Relaxed crystal structures

Ga5P3Te3 (Pmm2), relaxed in HSE06:
{"group": "Pmm2", "cell": {"a": 3.996, "b": 12.08, "c": 5.671}, "sites": [["Ga", "1a", 0, 0, 0], ["Ga", "2g", 0, 0.3243, 0.0385], ["Ga", "2h", 0.5, 0.1525, 0.4982], ["P", "1c", 0.5, 0, 0.7603], ["P", "2g", 0, 0.1564, 0.26], ["Te", "1b", 0, 0.5, 0.2961], ["Te", "2h", 0.5, 0.3385, 0.7382]]}

Ga5P3Te3 (Pc), relaxed in HSE06:
{"group": "Pc", "cell": {"a": 6.913, "b": 12.142, "c": 6.913, "beta": 109.2}, "sites": [["Ga", "2a", 0.0079, 0.2624, 0.0258], ["Ga", "2a", 0.01, 0.5725, 0], ["Ga", "2a", 0.5164, 0.0997, 1.0259], ["Ga", "2a", 0.5075, 0.4194, 0.0075], ["Ga", "2a", 0.4945, 0.7359, -0.0021], ["P", "2a", 0.3763, 0.2613, 0.1326], ["P", "2a", 0.379, 0.5777, 0.1341], ["P", "2a", 0.8783, 0.4225, 0.1339], ["Te", "2a", 0.9032, 0.083, 0.1577], ["Te", "2a", 0.3487, 0.9158, 0.1232], ["Te", "2a", 0.8942, 0.7579, 0.1235]]}

Ga5P3Te3 (Cc), relaxed in HSE06:
{"group": "Cc", "cell": {"a": 13.342, "b": 12.072, "c": 6.913, "beta": 100.77}, "sites": [["Ga", "4a", 0, 0.2523, 0.005], ["Ga", "4a", 0.0005, 0.5745, -0.019], ["Ga", "4a", 0.7387, 0.096, 0.749], ["Ga", "4a", 0.7574, 0.416, 0.735], ["Ga", "4a", 0.7571, 0.7365, 0.7313], ["P", "4a", 0.8163, 0.2546, 0.9267], ["P", "4a", 0.8189, 0.5782, 0.9259], ["P", "4a", 0.0588, 0.4174, 0.1768], ["Te", "4a", 0.0623, 0.0769, 0.1958], ["Te", "4a", 0.8252, 0.9175, 0.9355], ["Te", "4a", 0.0558, 0.7635, 0.1587]]}

Ga3AlP4 (I-42m), relaxed in HSE06:
{"group": "I-42m", "cell": {"a": 5.467, "c": 10.934}, "sites": [["Ga", "2a", 0, 0, 0], ["Ga", "4d", 0, 0.5, 0.25], ["Al", "2b", 0, 0, 0.5], ["P", "8i", 0.2498, 0.2498, 0.3752]]}

Y2GaP (Cmcm), relaxed in HSE06:
{"group": "Cmcm", "cell": {"a": 4.126, "b": 22.572, "c": 4.042}, "sites": [["Y", "4c", 0, 0.068, 0.25], ["Y", "4c", 0, 0.3118, 0.25], ["Ga", "4c", 0, 0.4647, 0.25], ["P", "4c", 0, 0.1887, 0.25]]}

SrGaP (Pnma), relaxed in HSE06:
{"group": "Pnma", "cell": {"a": 7.248, "b": 4.617, "c": 8.702}, "sites": [["Sr", "4c", 0.1271, 0.25, 0.1625], ["Ga", "4c", 0.4914, 0.25, 0.9246], ["P", "4c", 0.1631, 0.25, 0.8181]]}

SrGaP (Cmcm), relaxed in HSE06:
{"group": "Cmcm", "cell": {"a": 3.87, "b": 16.247, "c": 4.714}, "sites": [["Sr", "4c", 0, 0.8324, 0.25], ["Ga", "4c", 0, 0.0366, 0.25], ["P", "4c", 0, 0.637, 0.25]]}

GaAlAsP (I212121), relaxed in HSE06:
{"group": "I2_12_12_1", "cell": {"a": 5.576, "b": 5.579, "c": 11.132}, "sites": [["Ga", "4a", 0.7386, 0, 0.25], ["Al", "4b", 0.25, 0.9877, 0], ["As", "4c", 0, 0.25, 0.1243], ["P", "4c", 0, 0.25, 0.6248]]}
